Relaxed crystal structures

K2NbO3(OH) (Cm), relaxed in r2SCAN:
{"group": "Cm", "cell": {"a": 14.701, "b": 4.023, "c": 3.968, "beta": 109.74}, "sites": [["K", "2a", 0.3525, 0, 0.3425], ["K", "2a", 0.6444, 0, 0.7305], ["Nb", "2a", 0.9899, 0, 1.017], ["O", "2a", 0.0078, 0, 0.5417], ["O", "2a", 0.5011, 0, 0.0354], ["O", "2a", 0.8581, 0, 0.8561], ["O", "2a", 0.1554, 0, 0.197], ["H", "2a", 0.1884, 0, 0.4504]]}

K2NbO3(OH) (Cm), relaxed in PBEsol:
{"group": "Cm", "cell": {"a": 5.688, "b": 5.622, "c": 6.817, "beta": 104.27}, "sites": [["K", "2a", 0, 0, 0], ["K", "2a", 0.1758, 0, 0.586], ["Nb", "2a", 0.5796, 0, 0.2782], ["O", "2a", 0.5076, 0, -0.0002], ["O", "2a", 0.7102, 0, 0.6153], ["O", "4b", 0.3502, 0.2502, 0.3028], ["H", "2a", 0.6161, 0, 0.7176]]}

Rb2TaO3(OH) (Cm), relaxed in r2SCAN:
{"group": "Cm", "cell": {"a": 5.748, "b": 5.677, "c": 7.511, "beta": 104.96}, "sites": [["Rb", "2a", 0, 0, 0], ["Rb", "2a", 0.1963, 0, 0.5928], ["Ta", "2a", 0.5942, 0, 0.2857], ["O", "2a", 0.5139, 0, 0.0334], ["O", "2a", 0.728, 0, 0.597], ["O", "4b", 0.3596, 0.2494, 0.3099], ["H", "2a", 0.6294, 0, 0.6819]]}

BaScO2(OH) (Pm), relaxed in r2SCAN:
{"group": "Pm", "cell": {"a": 4.203, "b": 4.244, "c": 4.286, "beta": 82.46}, "sites": [["Ba", "1b", 0.54, 0.5, 0.51], ["Sc", "1a", -0.0281, 0, -0.0662], ["O", "1a", 0.4838, 0, -0.0297], ["O", "1b", -0.0263, 0.5, -0.0804], ["O", "1a", 0.0337, 0, 0.4353], ["H", "1a", 0.2477, 0, 0.2972]]}

K2NbO3(OH) (Pm), relaxed in r2SCAN:
{"group": "Pm", "cell": {"a": 5.715, "b": 5.634, "c": 6.949, "beta": 105.76}, "sites": [["K", "1a", 0.583, 0, 0.2938], ["K", "1a", 0.395, 0, 0.703], ["K", "1b", 0.0956, 0.5, 0.2841], ["K", "1b", 0.9139, 0.5, 0.6945], ["Nb", "1a", 0.9789, 0, 0.9675], ["Nb", "1b", 0.4979, 0.5, 0.019], ["O", "2c", 0.2551, 0.2501, -0.0056], ["O", "2c", 0.7545, 0.2501, -0.0076], ["O", "1a", 0.9011, 0, 0.6936], ["O", "1a", 0.122, 0, 0.3044], ["O", "1b", 0.6044, 0.5, 0.2926], ["O", "1b", 0.3809, 0.5, 0.6817], ["H", "1a", 0.0259, 0, 0.3986], ["H", "1b", 0.474, 0.5, 0.5854]]}

K2NbO3(OH) (P21), relaxed in r2SCAN:
{"group": "P2_1", "cell": {"a": 5.713, "b": 5.637, "c": 6.95, "beta": 105.78}, "sites": [["K", "2a", 0.3345, 0.0123, 0.2999], ["K", "2a", 0.1495, 0.008, 0.7096], ["Nb", "2a", 0.7404, 0.0185, 0.9743], ["O", "2a", -0.0012, 0.2518, -0.0004], ["O", "2a", 0.4995, 0.2506, 0.0004], ["O", "2a", 0.648, 0.0052, 0.7005], ["O", "2a", 0.8707, 0.004, 0.3114], ["H", "2a", 0.7758, 0.0023, 0.4064]]}

Rb2TaO3(OH) (Cm), relaxed in r2SCAN:
{"group": "Cm", "cell": {"a": 15.559, "b": 4.062, "c": 4.008, "beta": 109.03}, "sites": [["Rb", "2a", 0.3514, 0, 0.344], ["Rb", "2a", 0.6478, 0, 0.7331], ["Ta", "2a", 0.9939, 0, 0.0254], ["O", "2a", 0.0094, 0, 0.545], ["O", "2a", 0.5041, 0, 0.0399], ["O", "2a", 0.8696, 0, 0.8692], ["O", "2a", 0.148, 0, 0.1922], ["H", "2a", 0.181, 0, 0.4388]]}

Rb2TaO3(OH) (P1), relaxed in r2SCAN:
{"group": "P1", "cell": {"a": 8.048, "b": 4.103, "c": 3.996, "alpha": 89.86, "beta": 108.23, "gamma": 105.67}, "sites": [["Rb", "1a", 0.7028, 0.3514, 0.344], ["Rb", "1a", 0.2965, 0.6582, 0.7326], ["Ta", "1a", 0.9876, 0.0125, 0.0241], ["O", "1a", 0.0195, 0.0031, 0.5437], ["O", "1a", 0.0073, 0.4937, 0.0376], ["O", "1a", 0.7381, 0.8609, 0.8679], ["O", "1a", 0.2953, 0.1487, 0.1899], ["H", "1a", 0.3593, 0.1991, 0.4373]]}

Rb2NbO3(OH) (P1), relaxed in r2SCAN:
{"group": "P1", "cell": {"a": 7.864, "b": 4.498, "c": 3.91, "alpha": 90.18, "beta": 106.63, "gamma": 107.29}, "sites": [["Rb", "1a", 0.7028, 0.3514, 0.344], ["Rb", "1a", 0.2998, 0.6341, 0.7216], ["Nb", "1a", 0.9835, 0.0175, 0.0056], ["O", "1a", 0.0242, -0.032, 0.5314], ["O", "1a", -0.0009, 0.43, 0.0197], ["O", "1a", 0.7306, 0.831, 0.8631], ["O", "1a", 0.2949, 0.1152, 0.1757], ["H", "1a", 0.3289, 0.1425, 0.4321]]}

K2NbO3(OH) (P1), relaxed in r2SCAN:
{"group": "P1", "cell": {"a": 7.318, "b": 8.061, "c": 3.991, "alpha": 90.65, "beta": 111.75, "gamma": 99.83}, "sites": [["K", "1a", 0.706, 0.2, 0.307], ["K", "1a", 0.7007, 0.6908, 0.295], ["K", "1a", 0.2923, 0.2818, 0.7045], ["K", "1a", 0.2918, 0.7912, 0.7122], ["Nb", "1a", 0.9733, 0.9816, 0.9855], ["Nb", "1a", 0.0219, 0.4891, 0.0216], ["O", "1a", 0.0021, -0.0028, 0.5081], ["O", "1a", -0.0074, 0.497, 0.5047], ["O", "1a", -0.0008, 0.2472, 0.0074], ["O", "1a", -0.003, 0.7471, 0.0059], ["O", "1a", 0.6993, 0.9455, 0.8019], ["O", "1a", 0.2956, 0.5441, 0.2091], ["O", "1a", 0.3126, 0.0513, 0.1951], ["O", "1a", 0.683, 0.4368, 0.8159], ["H", "1a", 0.4119, 0.0131, 0.3985], ["H", "1a", 0.5823, 0.4734, 0.6122]]}
